Relaxed structures: P21/c MoO2(10-1) on P-6m2 WC(11-20)

1 cell of MoO2(10-1) on 2 of WC(11-20), with [010] along [1-100]; the film is strained by +3.4% and +1.7% in the plane and −3.5% along its normal. The learned potential PET-MAD placed the film on the substrate, for up to three pairs of terminations. DFT then relaxed up to 6 Å on each side of the interface, with the rest of the substrate held and the rest of the film rigid, and the same atoms of each slab alone.

The interface (16 C, 10 Mo, 20 O and 16 W atoms), relaxed in r2SCAN+rVV10:
62
Lattice="0 5.0315 0 -5.6658 0 0 0 0 35.84" pbc="T T F"
C -4.248 0.961 6.734
C -1.415 0.961 6.734
W -2.833 2.423 6.702
W 0 2.423 6.702
W -5.665 0.006 7.999
W -2.832 0.006 7.999
C -4.25 3.365 8.03
C -1.417 3.365 8.03
C -4.251 0.836 9.5
C -1.418 0.836 9.5
W -2.833 2.526 9.5
W 0 2.526 9.5
W -5.665 0 10.944
W -2.832 0 10.944
C -4.252 3.351 10.949
C -1.419 3.351 10.949
C -4.25 0.844 12.397
C -1.416 0.844 12.397
W -2.833 2.518 12.403
W 0 2.518 12.403
W -2.833 0.008 13.845
W 0 0.008 13.845
C -4.25 3.358 13.858
C -1.416 3.358 13.857
C -4.25 0.845 15.284
C -1.416 0.844 15.282
W -5.665 2.536 15.322
W -2.834 2.537 15.318
W -2.833 0.017 16.705
W 0 0.012 16.711
C -4.251 3.379 16.774
C -1.415 3.384 16.768
O -1.411 0.858 17.948
O -4.257 0.862 17.966
Mo -2.818 2.533 18.256
Mo -0.016 2.537 18.29
O -4.234 3.523 19.381
O -1.438 3.548 19.397
O -2.817 1.275 19.884
O -0.028 1.032 19.985
Mo -4.091 5.026 20.712
Mo -1.565 0.066 20.832
O -5.636 4.056 21.733
O -2.877 3.928 21.86
O -4.244 1.399 22.072
O -1.503 1.5 22.209
Mo -5.538 2.559 23.033
Mo -3.047 2.47 23.204
O -1.427 3.468 24.102
O -0.022 1.078 24.345
O -4.337 3.557 24.273
O -2.955 0.945 24.5
Mo -1.339 4.994 25.363
Mo -4.501 0.014 25.491
O -2.859 4.059 26.478
O -0.148 3.985 26.619
O -1.491 1.413 26.757
O -4.375 1.456 26.927
Mo -2.86 2.601 27.656
Mo -0.236 2.542 27.812
O -4.335 3.096 28.791
O -1.616 2.55 29.111

The strained slab of P21/c MoO2(10-1) alone (10 Mo and 20 O atoms), relaxed in r2SCAN+rVV10:
30
Lattice="0 5.0315 0 -5.6658 0 0 0 0 25.6" pbc="T T F"
O -1.255 2.61 6.826
O -4.217 1.75 7.238
Mo -2.671 2.483 8.046
Mo -0.02 2.406 8.275
O -4.182 3.565 8.951
O -1.404 3.576 9.188
O -2.744 1.068 9.327
O -0.04 0.93 9.441
Mo -4.063 5.014 10.417
Mo -1.586 0.015 10.547
O -5.618 4.059 11.408
O -2.892 3.936 11.583
O -4.238 1.429 11.674
O -1.489 1.54 11.838
Mo -5.536 2.546 12.714
Mo -3.045 2.457 12.885
O -1.424 3.454 13.782
O -0.019 1.065 14.026
O -4.335 3.544 13.954
O -2.953 0.931 14.181
Mo -1.336 4.98 15.043
Mo -4.499 0 15.172
O -2.857 4.045 16.159
O -0.146 3.972 16.299
O -1.489 1.4 16.437
O -4.373 1.443 16.607
Mo -2.857 2.588 17.336
Mo -0.234 2.528 17.492
O -4.333 3.082 18.472
O -1.614 2.536 18.791
